Relaxed structures: Fm-3m Pt(110) on Fd-3m TiW(111) [bcc (111)]

8 cells of Pt(110) on 5 of TiW(111), with [001] along [1-21]; the film is strained by +0.7% and −1.3% in the plane and +0.8% along its normal. The learned potential PET-MAD placed the film on the substrate, for up to three pairs of terminations. DFT then relaxed up to 6 Å on each side of the interface, with the rest of the substrate held and the rest of the film rigid, and the same atoms of each slab alone.

The interface (Pt72Ti40W40), relaxed in r2SCAN+rVV10:
152
Lattice="0 7.7663 0 -11.2096 -3.8831 0 0 0 40.32" pbc="T T F"
W -8.967 -0.005 7.192
W -4.483 -0.005 7.192
W -6.725 3.878 7.192
W -2.241 3.878 7.192
W 0.001 7.761 7.192
W -8.964 -2.593 7.902
W -11.206 1.29 7.902
W -6.722 1.29 7.902
W -2.239 1.29 7.902
W -4.48 5.173 7.902
Ti -11.207 -1.298 8.589
Ti -6.723 -1.298 8.589
Ti -8.965 2.585 8.589
Ti -4.481 2.585 8.589
Ti -2.24 6.468 8.589
Ti -8.968 -0.001 9.665
Ti -4.484 -0.001 9.665
Ti -6.726 3.882 9.665
Ti -2.242 3.882 9.665
Ti 0 7.765 9.665
W -8.969 -2.591 10.558
W -6.727 1.292 10.558
W -2.243 1.292 10.558
W -4.485 5.176 10.558
W -0.001 5.176 10.558
W -6.727 -1.295 11.464
W -8.969 2.588 11.464
W -4.485 2.588 11.464
W -0.001 2.588 11.464
W -2.243 6.471 11.464
Ti -8.968 0 12.37
Ti -4.484 0 12.37
Ti 0 0 12.37
Ti -6.726 3.883 12.37
Ti -2.242 3.883 12.37
Ti -8.968 -2.589 13.286
Ti -6.726 1.294 13.286
Ti -2.242 1.294 13.286
Ti -4.484 5.177 13.286
Ti 0 5.178 13.286
W -6.726 -1.294 14.201
W -8.968 2.589 14.201
W -4.484 2.589 14.201
W 0 2.589 14.201
W -2.242 6.472 14.201
W -8.968 0 15.116
W -4.484 0 15.116
W 0 0 15.116
W -6.726 3.883 15.116
W -2.242 3.883 15.116
Ti -8.965 -2.6 16.032
Ti -11.202 1.292 16.027
Ti -6.731 1.29 16.025
Ti -2.236 1.288 16.008
Ti -4.489 5.173 16.009
Ti -11.195 -1.315 16.947
Ti -6.722 -1.316 16.946
Ti -8.957 2.568 16.97
Ti -4.473 2.59 16.955
Ti -2.236 6.472 16.958
W -8.959 -0.017 17.896
W -4.482 -0.005 17.883
W -11.192 3.87 17.917
W -6.727 3.873 17.912
W -2.226 3.879 17.885
W -8.96 -2.621 18.712
W -6.701 1.295 18.683
W -2.239 1.305 18.656
W -4.471 5.187 18.661
W -0.008 5.178 18.692
Ti -11.117 -1.294 19.667
Ti -6.798 -1.294 19.665
Ti -8.95 2.521 19.715
Ti -4.506 2.605 19.707
Ti -2.201 6.486 19.714
Ti -4.488 -0.039 20.806
Ti -2.228 3.829 20.808
Ti -0.063 0.019 21.144
Pt -2.352 1.289 21.183
Ti -6.623 3.909 21.202
Pt -4.341 5.187 21.186
Pt -8.956 -2.544 21.312
Pt -6.626 1.352 21.266
Pt -0.102 5.236 21.28
Ti -8.967 -0.017 21.501
Pt -6.519 -1.295 22.192
Pt -8.961 2.583 22.235
Pt -0.18 2.574 22.196
Pt -4.418 2.776 22.373
Pt -2.295 6.667 22.389
Pt -4.599 0.307 23.4
Pt -2.092 4.185 23.398
Pt -10.447 -3.403 23.576
Pt -7.49 4.375 23.585
Pt -10.352 0.575 23.69
Pt -7.592 0.573 23.685
Pt -5.996 2.472 24.717
Pt -0.724 6.358 24.739
Pt -8.97 -1.459 24.911
Pt -6.122 -1.475 24.902
Pt -3.329 2.317 24.855
Pt -0.609 2.395 24.902
Pt -3.399 6.19 24.854
Pt -8.969 2.515 24.994
Pt -1.962 0.451 26.237
Pt -4.777 4.34 26.235
Pt -10.412 -3.385 26.304
Pt -10.377 0.514 26.331
Pt -7.561 0.522 26.329
Pt -4.76 0.488 26.255
Pt -7.527 4.38 26.3
Pt -1.976 4.369 26.259
Pt -8.97 -1.451 27.697
Pt -6.168 -1.451 27.697
Pt -8.97 2.432 27.697
Pt -6.168 2.432 27.697
Pt -3.365 2.432 27.697
Pt -0.563 2.432 27.697
Pt -3.365 6.315 27.697
Pt -0.563 6.315 27.697
Pt -10.37 -3.392 29.068
Pt -10.37 0.491 29.068
Pt -7.567 0.491 29.068
Pt -4.765 0.491 29.068
Pt -1.963 0.491 29.068
Pt -7.567 4.374 29.068
Pt -4.765 4.375 29.068
Pt -1.963 4.375 29.068
Pt -8.967 -1.449 30.467
Pt -6.165 -1.449 30.467
Pt -8.967 2.434 30.467
Pt -6.165 2.434 30.467
Pt -3.362 2.434 30.467
Pt -0.56 2.434 30.467
Pt -3.362 6.317 30.467
Pt -0.56 6.317 30.467
Pt -10.365 -3.391 31.961
Pt -10.365 0.492 31.961
Pt -7.563 0.492 31.961
Pt -4.761 0.492 31.961
Pt -1.958 0.492 31.961
Pt -7.563 4.375 31.961
Pt -4.761 4.375 31.961
Pt -1.958 4.375 31.961
Pt -8.961 -1.449 33.162
Pt -6.159 -1.449 33.162
Pt -8.961 2.434 33.162
Pt -6.159 2.434 33.162
Pt -3.356 2.434 33.162
Pt -0.554 2.434 33.162
Pt -3.356 6.317 33.162
Pt -0.554 6.317 33.162

The strained slab of Fm-3m Pt(110) alone (Pt72), relaxed in r2SCAN+rVV10:
72
Lattice="0 7.7663 0 -11.2096 -3.8831 0 0 0 24" pbc="T T F"
Pt -8.971 -1.501 6.568
Pt -6.169 -1.501 6.568
Pt -8.971 2.382 6.568
Pt -6.169 2.382 6.568
Pt -3.366 2.382 6.568
Pt -0.564 2.382 6.568
Pt -3.366 6.265 6.568
Pt -0.564 6.265 6.568
Pt -10.373 -3.443 7.758
Pt -10.373 0.441 7.758
Pt -7.571 0.441 7.758
Pt -4.768 0.441 7.758
Pt -1.966 0.441 7.758
Pt -7.571 4.324 7.758
Pt -4.768 4.324 7.758
Pt -1.966 4.324 7.758
Pt -8.974 -1.501 9.249
Pt -6.172 -1.501 9.249
Pt -8.974 2.382 9.249
Pt -6.172 2.382 9.249
Pt -3.369 2.382 9.249
Pt -0.567 2.382 9.249
Pt -3.369 6.265 9.249
Pt -0.567 6.265 9.249
Pt -10.377 -3.443 10.609
Pt -10.377 0.44 10.609
Pt -7.574 0.44 10.609
Pt -4.772 0.44 10.609
Pt -1.969 0.44 10.609
Pt -7.574 4.323 10.609
Pt -4.772 4.323 10.609
Pt -1.969 4.323 10.609
Pt -8.976 -1.501 12.009
Pt -6.173 -1.501 12.009
Pt -8.976 2.382 12.009
Pt -6.173 2.382 12.009
Pt -3.371 2.382 12.009
Pt -0.568 2.382 12.009
Pt -3.371 6.265 12.009
Pt -0.568 6.265 12.009
Pt -10.375 -3.442 13.38
Pt -10.375 0.441 13.38
Pt -7.573 0.441 13.38
Pt -4.77 0.441 13.38
Pt -1.968 0.441 13.38
Pt -7.573 4.324 13.38
Pt -4.77 4.324 13.38
Pt -1.968 4.324 13.38
Pt -8.973 -1.5 14.779
Pt -6.17 -1.5 14.779
Pt -8.973 2.384 14.779
Pt -6.17 2.384 14.779
Pt -3.368 2.384 14.779
Pt -0.565 2.384 14.779
Pt -3.368 6.267 14.779
Pt -0.565 6.267 14.779
Pt -10.371 -3.442 16.273
Pt -10.371 0.441 16.273
Pt -7.568 0.441 16.273
Pt -4.766 0.441 16.273
Pt -1.964 0.441 16.273
Pt -7.568 4.324 16.273
Pt -4.766 4.324 16.273
Pt -1.964 4.324 16.273
Pt -8.966 -1.5 17.474
Pt -6.164 -1.5 17.474
Pt -8.966 2.383 17.474
Pt -6.164 2.383 17.474
Pt -3.362 2.383 17.474
Pt -0.559 2.383 17.474
Pt -3.362 6.266 17.474
Pt -0.559 6.266 17.474

The interface (Pt72Ti40W40), relaxed in r2SCAN+rVV10:
152
Lattice="0 7.7663 0 -11.2096 -3.8831 0 0 0 40.32" pbc="T T F"
Ti -8.964 -0.002 7.101
Ti -4.48 -0.002 7.101
Ti -11.206 3.881 7.101
Ti -6.722 3.881 7.101
Ti -2.238 3.881 7.101
W -8.963 -2.596 8.099
W -11.205 1.287 8.099
W -6.721 1.287 8.099
W -2.237 1.287 8.099
W -4.479 5.17 8.099
W -11.206 -1.299 8.794
W -6.722 -1.299 8.794
W -8.964 2.584 8.794
W -4.48 2.584 8.794
W -2.239 6.467 8.794
Ti -8.967 0 9.769
Ti -4.484 0 9.769
Ti 0 0 9.769
Ti -6.726 3.883 9.769
Ti -2.242 3.883 9.769
Ti -8.968 -2.589 10.712
Ti -6.726 1.294 10.712
Ti -2.242 1.294 10.712
Ti -4.484 5.177 10.712
Ti 0 5.177 10.712
W -6.726 -1.295 11.605
W -8.968 2.588 11.605
W -4.484 2.588 11.605
W -0.001 2.588 11.605
W -2.243 6.471 11.605
W -8.968 0 12.514
W -4.484 0 12.514
W 0 0 12.514
W -6.726 3.883 12.514
W -2.242 3.883 12.514
Ti -8.968 -2.589 13.429
Ti -6.726 1.294 13.429
Ti -2.242 1.294 13.429
Ti -4.484 5.177 13.429
Ti 0 5.178 13.429
Ti -6.726 -1.294 14.345
Ti -8.968 2.589 14.345
Ti -4.484 2.589 14.345
Ti 0 2.589 14.345
Ti -2.242 6.472 14.345
W -8.968 0 15.26
W -4.484 0 15.26
W 0 0 15.26
W -6.726 3.883 15.26
W -2.242 3.883 15.26
W -11.197 1.307 16.149
W -2.236 1.303 16.149
W -4.482 5.183 16.143
W -8.958 -2.59 16.163
W -6.724 1.293 16.18
Ti -11.192 -1.288 17.038
Ti -4.481 2.576 17.041
Ti -2.239 6.476 17.043
Ti -6.719 -1.282 17.059
Ti -8.96 2.591 17.08
Ti -6.73 3.853 18.03
Ti -11.2 -3.866 18.059
Ti -8.943 0.002 18.068
Ti -4.495 0.012 18.103
Ti -2.227 3.874 18.06
W -11.197 1.321 18.826
W -4.471 5.179 18.819
W -8.966 -2.585 18.904
W -2.226 1.269 18.859
W -6.738 1.286 19.044
W -4.405 2.609 19.672
W -0.014 2.628 19.672
W -2.244 6.477 19.69
W -6.689 -1.324 19.767
W -8.992 2.597 19.833
Ti -6.646 3.805 20.812
Ti -8.909 -0.113 20.935
Ti -0.007 0.073 21.007
Ti -4.548 0.041 21.092
Ti -2.241 3.936 21.255
Pt -11.107 1.306 21.399
Pt -4.613 5.242 21.42
Pt -8.626 -2.624 21.524
Pt -2.274 1.435 21.503
Pt -7.361 1.65 21.942
Pt -10.979 -1.362 22.241
Pt -4.805 2.495 22.222
Pt -2.256 6.457 22.276
Pt -6.634 -0.891 22.443
Pt -9.51 3.004 22.72
Pt -6.634 4.225 23.405
Pt -9.232 0.325 23.492
Pt -3.844 0.387 23.595
Pt -0.648 0.382 23.569
Pt -3.625 4.317 23.699
Pt -0.955 4.349 23.709
Pt -7.922 -1.607 24.835
Pt -5.215 -1.546 24.833
Pt -7.859 2.277 24.861
Pt -5.144 2.326 24.934
Pt -2.287 2.255 24.905
Pt -10.649 -1.57 24.959
Pt -10.634 2.305 25.011
Pt -2.317 6.303 25.004
Pt -9.255 0.36 26.321
Pt -6.494 0.362 26.254
Pt -3.742 0.393 26.341
Pt -0.872 0.398 26.339
Pt -9.279 4.265 26.277
Pt -6.517 4.272 26.291
Pt -3.704 4.276 26.362
Pt -0.918 4.265 26.37
Pt -10.703 -1.558 27.738
Pt -7.9 -1.558 27.738
Pt -5.098 -1.558 27.738
Pt -10.703 2.325 27.738
Pt -7.9 2.325 27.738
Pt -5.098 2.325 27.738
Pt -2.296 2.325 27.738
Pt -2.296 6.208 27.738
Pt -9.3 0.384 29.109
Pt -6.498 0.384 29.109
Pt -3.695 0.384 29.109
Pt -0.893 0.384 29.109
Pt -9.3 4.267 29.109
Pt -6.498 4.267 29.109
Pt -3.695 4.267 29.109
Pt -0.893 4.267 29.109
Pt -10.7 -1.556 30.508
Pt -7.897 -1.556 30.508
Pt -5.095 -1.556 30.508
Pt -10.7 2.327 30.508
Pt -7.897 2.327 30.508
Pt -5.095 2.327 30.508
Pt -2.293 2.327 30.508
Pt -2.293 6.21 30.508
Pt -9.296 0.385 32.002
Pt -6.493 0.385 32.002
Pt -3.691 0.385 32.002
Pt -0.888 0.385 32.002
Pt -9.296 4.268 32.002
Pt -6.493 4.268 32.002
Pt -3.691 4.268 32.002
Pt -0.888 4.268 32.002
Pt -10.694 -1.557 33.203
Pt -7.891 -1.557 33.203
Pt -5.089 -1.556 33.203
Pt -10.694 2.327 33.203
Pt -7.891 2.327 33.203
Pt -5.089 2.327 33.203
Pt -2.287 2.327 33.203
Pt -2.287 6.21 33.203

The interface (Pt72Ti40W40), relaxed in r2SCAN+rVV10:
152
Lattice="0 7.7663 0 -11.2096 -3.8831 0 0 0 40.32" pbc="T T F"
Ti -6.731 -1.298 7.224
Ti -8.973 2.585 7.224
Ti -4.489 2.585 7.224
Ti -0.005 2.585 7.224
Ti -2.247 6.468 7.224
Ti -8.967 -0.003 8.089
Ti -4.483 -0.003 8.089
Ti -6.725 3.88 8.089
Ti -2.241 3.88 8.089
Ti 0.001 7.763 8.089
W -8.963 -2.589 8.841
W -11.205 1.294 8.841
W -6.722 1.294 8.841
W -2.238 1.294 8.841
W -4.48 5.177 8.841
W -6.727 -1.295 9.8
W -8.969 2.588 9.8
W -4.485 2.588 9.8
W -0.001 2.588 9.8
W -2.243 6.471 9.8
Ti -8.969 -0.001 10.742
Ti -4.486 -0.001 10.742
Ti -0.002 -0.001 10.742
Ti -6.728 3.882 10.742
Ti -2.244 3.882 10.742
Ti -8.968 -2.589 11.651
Ti -6.726 1.294 11.651
Ti -2.242 1.294 11.651
Ti -4.484 5.178 11.651
Ti 0 5.178 11.651
W -6.726 -1.294 12.549
W -8.968 2.589 12.549
W -4.484 2.589 12.549
W 0 2.589 12.549
W -2.242 6.472 12.549
W -8.968 0 13.464
W -4.484 0 13.464
W 0 0 13.464
W -6.726 3.883 13.464
W -2.242 3.883 13.464
Ti -8.968 -2.589 14.38
Ti -6.726 1.294 14.38
Ti -2.242 1.294 14.38
Ti -4.484 5.177 14.38
Ti 0 5.178 14.38
Ti -6.726 -1.294 15.295
Ti -8.968 2.589 15.295
Ti -4.484 2.589 15.295
Ti 0 2.589 15.295
Ti -2.242 6.472 15.295
W -8.991 0.008 16.239
W -4.475 0.006 16.172
W -6.744 3.888 16.174
W -2.228 3.891 16.24
W -0.005 0.007 16.255
W -8.987 -2.566 17.112
W -6.732 1.316 17.062
W -2.235 1.318 17.111
W -4.486 5.199 17.059
W -0.008 5.2 17.155
Ti -6.758 -1.263 17.985
Ti -8.999 2.612 18.041
Ti -4.463 2.62 17.987
Ti -2.225 6.5 18.04
Ti -0.006 2.632 18.07
Ti -4.498 0.004 18.84
Ti -6.73 3.886 18.84
Ti -8.964 0.002 19.166
Ti -0.005 0.014 19.223
Ti -2.257 3.889 19.154
W -6.632 1.347 19.722
W -4.597 5.232 19.718
W -8.883 -2.585 19.799
W -2.341 1.301 19.789
W -0.008 5.219 19.85
W -6.73 -1.355 20.677
W -8.874 2.476 20.737
W -4.488 2.528 20.678
W -2.357 6.354 20.732
W -0.009 2.481 20.763
Pt -6.752 3.946 21.449
Pt -4.472 0.067 21.452
Pt -9.928 -3.324 22.042
Pt -9.883 0.474 22.015
Pt -1.342 0.57 22.043
Pt -1.361 4.352 22.006
Pt -7.238 0.672 22.124
Pt -4.008 4.559 22.126
Pt -8.352 -1.53 23.244
Pt -5.673 -1.46 23.311
Pt -5.573 2.42 23.312
Pt -2.895 2.364 23.263
Pt -8.45 2.607 23.426
Pt -2.802 6.492 23.431
Pt -0.021 2.478 23.501
Pt -0.025 6.341 23.481
Pt -9.797 0.529 24.824
Pt -7.032 0.508 24.816
Pt -4.259 0.537 24.786
Pt -6.992 4.419 24.78
Pt -4.222 4.399 24.82
Pt -1.451 4.412 24.825
Pt -9.812 -3.316 24.85
Pt -1.433 0.565 24.852
Pt -8.41 -1.407 26.192
Pt -5.616 -1.413 26.197
Pt -8.416 2.482 26.214
Pt -5.633 2.471 26.192
Pt -2.835 2.473 26.196
Pt -0.019 2.492 26.24
Pt -2.83 6.365 26.214
Pt -0.016 6.366 26.232
Pt -9.826 -3.345 27.621
Pt -9.826 0.538 27.621
Pt -7.024 0.538 27.621
Pt -4.221 0.538 27.621
Pt -1.419 0.538 27.621
Pt -7.024 4.421 27.621
Pt -4.221 4.421 27.621
Pt -1.419 4.421 27.621
Pt -8.424 -1.403 28.993
Pt -5.621 -1.403 28.993
Pt -8.424 2.48 28.993
Pt -5.621 2.48 28.993
Pt -2.819 2.48 28.993
Pt -0.016 2.48 28.993
Pt -2.819 6.363 28.993
Pt -0.016 6.363 28.993
Pt -9.823 -3.344 30.391
Pt -9.823 0.539 30.391
Pt -7.021 0.539 30.391
Pt -4.218 0.539 30.391
Pt -1.416 0.539 30.391
Pt -7.021 4.423 30.391
Pt -4.218 4.423 30.391
Pt -1.416 4.423 30.391
Pt -8.419 -1.403 31.885
Pt -5.617 -1.403 31.885
Pt -8.419 2.48 31.885
Pt -5.617 2.48 31.885
Pt -2.814 2.48 31.885
Pt -0.012 2.48 31.885
Pt -2.814 6.364 31.885
Pt -0.012 6.363 31.885
Pt -9.817 -3.344 33.086
Pt -9.817 0.539 33.086
Pt -7.015 0.539 33.086
Pt -4.212 0.539 33.086
Pt -1.41 0.539 33.086
Pt -7.015 4.422 33.086
Pt -4.212 4.422 33.086
Pt -1.41 4.422 33.086
